Relaxed surfaces of RhPt3Sb4 (P-3m1)

Miller indices refer to the conventional cell with roughly a = 4.1 Å, c = 11.1 Å. A slab's termination, or an adsorbate's site, needn't be the most stable one. Unless it was free, the lattice is the bulk crystal's, which may come from another functional.

A (10-10) slab (9 Pt, 3 Rh and 12 Sb atoms), relaxed in r2SCAN:
24
Lattice="4.1211 0 0 0 11.0977 0 0 0 23.8573" pbc="T T F"
Sb 0 4.05 7.301
Sb 0 9.706 7.352
Pt 2.061 5.476 8.446
Pt 2.061 2.716 8.537
Pt 2.061 8.283 8.49
Rh 2.061 11.015 8.515
Sb 0 6.87 9.449
Sb 0 1.284 9.494
Sb 2.061 4.136 10.818
Sb 2.061 9.77 10.785
Rh 0 0 11.929
Pt 0 5.549 11.929
Pt 0 8.341 11.862
Pt 0 2.757 11.995
Sb 2.061 6.962 13.04
Sb 2.061 1.328 13.073
Sb 0 4.228 14.408
Sb 0 9.814 14.363
Rh 2.061 0.083 15.342
Pt 2.061 8.381 15.321
Pt 2.061 2.815 15.367
Pt 2.061 5.622 15.411
Sb 0 1.392 16.506
Sb 0 7.048 16.557

A (10-13) slab (24 Pt, 8 Rh and 32 Sb atoms), relaxed in r2SCAN:
64
Lattice="4.1211 0 0 0 30.8415 0 0 0 24.6139" pbc="T T F"
Sb 2.061 8.884 7.59
Sb 0 24.272 7.699
Sb 2.061 12.385 7.775
Pt 0 10.583 7.971
Pt 2.061 25.956 8.058
Sb 0 27.883 8.067
Sb 2.061 0.392 8.269
Pt 2.061 6.376 8.744
Pt 0 21.724 8.67
Sb 0 15.605 8.953
Sb 0 19.124 9.003
Sb 2.061 3.802 9.057
Pt 0 2.094 9.204
Pt 2.061 17.272 9.194
Rh 0 12.993 9.528
Rh 0 30.219 9.606
Rh 2.061 28.166 9.834
Sb 0 6.735 10.288
Pt 2.061 8.67 10.325
Sb 2.061 22.018 10.255
Pt 0 23.883 10.429
Sb 0 10.483 10.54
Sb 2.061 25.661 10.638
Pt 2.061 19.417 10.973
Pt 0 4.07 11.147
Sb 2.061 13.138 11.299
Pt 0 14.95 11.616
Sb 0 28.316 11.554
Sb 0 1.22 11.691
Pt 2.061 30.142 11.695
Sb 2.061 16.762 11.828
Rh 2.061 10.605 12.247
Rh 0 25.745 12.367
Sb 0 19.588 12.786
Sb 2.061 4.288 12.922
Pt 0 6.208 12.919
Pt 2.061 21.4 12.998
Sb 2.061 8.034 13.059
Sb 0 23.212 13.315
Pt 2.061 1.438 13.466
Pt 0 16.933 13.641
Sb 0 10.689 13.976
Sb 2.061 25.867 14.074
Pt 2.061 12.467 14.185
Pt 0 27.68 14.289
Sb 2.061 29.615 14.326
Sb 0 14.333 14.359
Rh 0 8.184 14.78
Rh 2.061 6.131 15.008
Rh 2.061 23.357 15.086
Pt 2.061 3.415 15.41
Pt 0 19.078 15.42
Sb 0 1.706 15.557
Sb 2.061 17.227 15.611
Sb 2.061 20.745 15.66
Pt 2.061 14.627 15.944
Pt 0 29.974 15.87
Sb 0 5.117 16.344
Sb 2.061 8.467 16.547
Pt 0 10.394 16.556
Pt 2.061 25.767 16.643
Sb 0 23.965 16.839
Sb 2.061 12.079 16.915
Sb 0 27.466 17.024

A (10-11) slab (24 Pt, 8 Rh and 32 Sb atoms), relaxed in r2SCAN:
64
Lattice="8.2423 0 0 2.0606 11.6575 0 0 0 27.9305" pbc="T T F"
Sb 2.038 9.546 7.563
Sb 6.211 9.539 7.571
Pt 4.122 7.884 8.235
Sb 8.242 2.349 8.389
Pt 8.251 7.794 8.402
Pt 8.244 4.866 8.664
Sb 2.16 6.243 8.658
Sb 6.091 6.253 8.681
Sb 4.126 2.966 8.9
Rh 8.243 10.419 9.093
Rh 4.122 10.453 9.062
Pt 2.06 1.44 9.804
Pt 6.184 1.42 9.794
Pt 6.088 4.148 10.448
Pt 2.167 4.161 10.445
Sb 2.066 11.396 10.427
Sb 6.178 11.432 10.408
Sb 4.121 8.567 10.857
Sb 8.243 8.56 10.913
Pt 2.084 6.806 11.409
Pt 6.162 6.808 11.419
Sb 8.244 5.079 11.998
Sb 4.127 5.064 12.054
Sb 2.065 2.194 12.381
Sb 6.178 2.184 12.378
Rh 2.065 9.44 12.388
Rh 6.176 9.453 12.361
Pt 4.12 0.479 13.109
Pt 8.245 0.47 13.067
Sb 8.234 10.449 13.825
Sb 4.129 10.468 13.824
Pt 8.24 3.094 13.944
Pt 4.124 3.1 13.986
Sb 2.052 7.384 14.106
Sb 6.19 7.403 14.106
Pt 8.243 5.715 14.822
Pt 4.118 5.724 14.863
Sb 2.056 4 15.55
Rh 4.117 8.411 15.543
Sb 6.185 4.01 15.553
Rh 8.248 8.398 15.57
Sb 4.12 1.115 15.932
Sb 8.237 1.13 15.877
Pt 4.098 11.045 16.521
Pt 8.262 11.044 16.511
Sb 6.181 9.291 17.018
Sb 2.061 9.284 17.073
Pt 1.954 2.033 17.486
Pt 6.276 2.046 17.482
Sb 8.246 6.42 17.522
Sb 4.116 6.456 17.503
Pt 2.061 4.754 18.126
Pt 6.179 4.774 18.136
Rh 6.181 7.433 18.838
Rh 2.06 7.398 18.869
Sb 8.237 3.228 19.031
Sb 8.333 11.599 19.249
Pt 4.119 1.328 19.267
Sb 4.022 11.608 19.272
Sb 4.121 3.845 19.541
Pt 6.173 10.058 19.529
Pt 2.06 9.967 19.696
Sb 4.143 8.306 20.367
Sb 8.213 8.313 20.359

A (11-20) slab (15 Pt, 5 Rh and 20 Sb atoms), relaxed in r2SCAN:
40
Lattice="7.138 0 0 0 11.0977 0 0 0 22.5823" pbc="T T F"
Sb 2.253 1.36 7.145
Sb 4.869 4.156 7.082
Sb 2.269 6.942 7.082
Sb 4.885 9.738 7.145
Rh 0 0 7.538
Pt 7.118 2.764 7.519
Pt 0 5.549 7.514
Pt 0.02 8.334 7.519
Pt 3.6 2.762 9.145
Pt 3.569 5.549 9.13
Pt 3.538 8.335 9.145
Rh 3.569 0 9.173
Sb 5.873 1.301 9.293
Sb 1.286 4.133 9.282
Sb 5.852 6.965 9.282
Sb 1.265 9.797 9.293
Rh 0 0 11.291
Sb 2.406 1.322 11.291
Pt 0 2.762 11.291
Sb 4.748 4.152 11.291
Pt 0 5.549 11.291
Sb 2.39 6.945 11.291
Pt 0 8.335 11.291
Sb 4.732 9.776 11.291
Sb 5.873 1.301 13.289
Sb 1.286 4.133 13.301
Sb 5.852 6.965 13.301
Sb 1.265 9.797 13.289
Rh 3.569 0 13.409
Pt 3.6 2.762 13.438
Pt 3.538 8.335 13.438
Pt 3.569 5.549 13.452
Rh 0 0 15.044
Pt 7.118 2.764 15.064
Pt 0 5.549 15.068
Pt 0.02 8.334 15.064
Sb 2.253 1.36 15.437
Sb 4.885 9.738 15.437
Sb 4.869 4.156 15.501
Sb 2.269 6.942 15.501
